Relaxed point defects in Na2GeZnTe4 (I-4)

Each is one defect in a periodic cell, named by the atoms that it adds and removes. Nearby atoms may have rearranged, and its site needn't be the most stable one. Unless it was free, the lattice is the bulk crystal's, which may come from another functional.

One Na vacancy (Ge6Na11Te24Zn6, charge -1), relaxed in r2SCAN:
47
Lattice="3.603 -10.8089 -5.1822 10.8089 -3.603 5.1822 -3.603 -10.8089 5.1822" pbc="T T T"
Na 3.537 -10.539 -4.533
Na 3.59 -14.404 -2.595
Te 2.127 -9.401 -1.664
Te 5.387 -12.188 -1.384
Te 1.877 -16.616 -1.336
Na 7.203 -14.428 -0.115
Ge 3.65 -10.761 -0.073
Ge 3.634 -17.973 0.027
Ge 10.849 -10.865 0.095
Na 0.086 -14.701 0.501
Te 9.397 -12.631 1.348
Te 2.269 -12.441 1.341
Te 5.028 -9.048 1.316
Te 2.21 -5.317 1.333
Te 12.141 -16.34 1.386
Te 5.029 -16.231 1.363
Te 2.304 -19.515 1.629
Zn 3.655 -21.594 2.546
Zn 3.553 -14.401 2.606
Na -0.108 -10.849 2.552
Na 7.204 -10.837 2.555
Zn 3.59 -7.212 2.558
Na 7.243 -17.922 2.747
Zn 10.859 -14.402 2.669
Te 1.414 -15.692 3.472
Te 5.587 -20.29 3.836
Te 5.484 -13.069 3.811
Te 1.677 -8.591 3.787
Te 8.882 -8.578 3.805
Te 5.461 -5.835 3.821
Te 8.993 -23.051 3.91
Te 9.098 -15.819 4.011
Te -1.926 -12.899 3.983
Na 3.273 -18.087 4.508
Na 11.059 -10.737 4.685
Ge -0.085 -14.349 5.12
Na 3.593 -10.775 5.131
Ge 7.233 -14.44 5.192
Ge 7.164 -7.243 5.2
Te 5.786 -16.281 6.334
Te 1.399 -12.712 6.503
Te 8.598 -12.616 6.457
Te 5.769 -8.946 6.582
Te 8.578 -20.123 6.885
Zn 7.201 -18.01 7.752
Na 3.696 -14.472 7.762
Zn 7.203 -10.82 7.798

One Zn vacancy (Ge6Na12Te24Zn5, charge -2), loosely relaxed in r2SCAN:
47
Lattice="3.603 -10.8089 -5.1822 10.8089 -3.603 5.1822 -3.603 -10.8089 5.1822" pbc="T T T"
Na 3.622 -14.573 -2.923
Na 3.59 -7.197 -2.46
Te 5.255 -12.24 -1.586
Te 1.762 -16.518 -1.318
Te 1.829 -9.445 -1.306
Na 7.045 -14.819 -0.665
Ge 3.516 -17.997 -0.068
Ge 3.65 -10.876 -0.031
Ge 10.73 -10.854 0.026
Na -0.062 -14.384 0.15
Na 6.81 -7.033 0.521
Na 0.345 -7.316 0.678
Te 9.327 -12.725 1.175
Te 2.161 -19.721 1.348
Te 4.993 -16.321 1.314
Te 2.236 -12.594 1.325
Te 12.185 -16.319 1.458
Te 4.782 -9.208 1.534
Te 2.624 -5.188 1.566
Na 7.321 -10.722 2.4
Zn 3.624 -21.594 2.554
Zn 3.696 -14.408 2.567
Zn 10.771 -14.405 2.608
Na 7.14 -18.092 2.67
Zn 10.752 -7.254 2.669
Na 7.067 -3.52 2.694
Na 0.138 -10.794 2.839
Te 1.605 -8.23 3.519
Te 5.67 -6.128 3.509
Te -1.724 -12.998 3.744
Te 8.908 -22.972 3.842
Te 1.748 -15.697 3.799
Te 5.597 -13.035 3.801
Te 8.919 -15.833 3.884
Te 5.308 -20.186 4.049
Te 9.152 -8.74 4.118
Na 3.726 -10.462 4.407
Ge 0.047 -14.26 5.194
Ge 7.283 -7.22 5.153
Na 10.774 -3.647 5.194
Ge 7.209 -14.443 5.268
Te 1.54 -12.409 6.301
Te 5.788 -8.956 6.453
Te 8.527 -19.953 6.593
Te 5.772 -16.126 6.655
Te 8.58 -12.764 6.707
Zn 7.171 -10.766 7.767

One interstitial Na atom (Ge6Na13Te24Zn6, charge +1), relaxed in r2SCAN:
49
Lattice="3.603 -10.8089 -5.1822 10.8089 -3.603 5.1822 -3.603 -10.8089 5.1822" pbc="T T T"
Zn 7.273 -10.839 -2.564
Na 3.675 -14.488 -2.256
Te 2.03 -9.519 -1.307
Te 1.757 -16.63 -1.183
Te 5.501 -12.25 -1.116
Ge 3.497 -18.098 0.072
Ge 10.88 -10.798 0.108
Ge 3.612 -3.575 0.059
Ge 3.69 -10.837 0.156
Na 0.013 -14.407 0.342
Na 7.173 -7.156 0.475
Na 7.286 -14.443 0.757
Na 7.279 -10.785 0.956
Te 2.113 -5.325 1.26
Te 2.169 -19.874 1.41
Te 4.883 -16.4 1.433
Te 12.278 -16.413 1.368
Te 2.25 -12.533 1.502
Te 9.656 -12.445 1.72
Te 4.894 -9.163 1.762
Na -0.009 -10.701 2.461
Na 7.175 -18.056 2.601
Zn 3.562 -14.498 2.647
Na 7.153 -3.641 2.649
Na 0.11 -18.023 2.657
Zn 10.975 -14.575 2.697
Zn 3.492 -7.032 2.695
Te 8.646 -8.31 3.421
Te 5.74 -13.166 3.467
Te 8.891 -23.005 3.827
Te -1.634 -12.973 3.797
Te 1.649 -8.528 3.838
Te 9.048 -15.891 3.892
Te 5.463 -20.215 4.008
Te 1.786 -15.824 4.006
Te 5.3 -5.646 4.036
Na 7.206 -10.734 4.415
Na 10.933 -10.57 4.391
Na 3.453 -11.034 4.491
Ge 7.348 -14.369 5.131
Na 10.759 -3.629 5.134
Ge 7.097 -7.135 5.178
Te 8.668 -12.522 6.435
Te 1.454 -12.657 6.534
Te 5.757 -8.987 6.461
Te 5.921 -15.978 6.554
Te 8.62 -19.901 6.721
Zn 7.272 -17.89 7.774
Zn 7.179 -10.781 7.846

Te in place of one Na atom (Ge6Na11Te25Zn6, charge -1), relaxed in r2SCAN:
48
Lattice="3.603 -10.8089 -5.1822 10.8089 -3.603 5.1822 -3.603 -10.8089 5.1822" pbc="T T T"
Na 3.153 -10.479 -4.46
Na 3.635 -14.378 -2.757
Te 1.872 -16.606 -1.566
Te 1.956 -9.418 -1.575
Te 5.284 -12.094 -1.463
Na 7.082 -14.425 -0.325
Ge 3.618 -17.998 -0.23
Ge 3.504 -10.832 -0.054
Ge 10.797 -10.809 0.09
Ge 3.489 -3.401 0.125
Na -0.007 -14.798 0.199
Na 6.989 -7.359 0.169
Te 2.4 -20.039 0.841
Te 4.913 -16.241 1.195
Te 9.369 -12.681 1.219
Te 2.068 -12.533 1.317
Te 2.242 -5.325 1.353
Te 12.033 -16.428 1.493
Te 4.924 -9.308 1.508
Na 7.131 -17.926 2.49
Zn 3.584 -14.346 2.467
Zn 3.684 -7.21 2.481
Na 7.326 -10.883 2.571
Zn 3.689 -21.457 2.665
Zn 10.742 -14.416 2.689
Na -0.212 -10.781 2.712
Te 1.507 -17.844 2.808
Te 1.745 -8.562 3.591
Te 5.546 -13.073 3.689
Te 8.922 -22.961 3.847
Te 8.866 -8.554 3.794
Te 5.485 -5.831 3.785
Te 8.972 -15.891 3.929
Te 5.498 -20.093 4
Te -1.983 -12.89 4.07
Te 1.949 -15.474 4.252
Na 3.536 -10.873 4.872
Na 10.98 -10.725 4.86
Ge 7.196 -14.461 5.148
Ge 7.108 -7.276 5.194
Te 8.568 -12.63 6.383
Te 5.801 -16.197 6.478
Te 5.661 -9.017 6.459
Te 1.395 -12.632 6.757
Te 8.553 -20.119 6.925
Zn 7.159 -10.818 7.679
Zn 7.227 -17.999 7.778
Na 3.662 -14.439 7.784
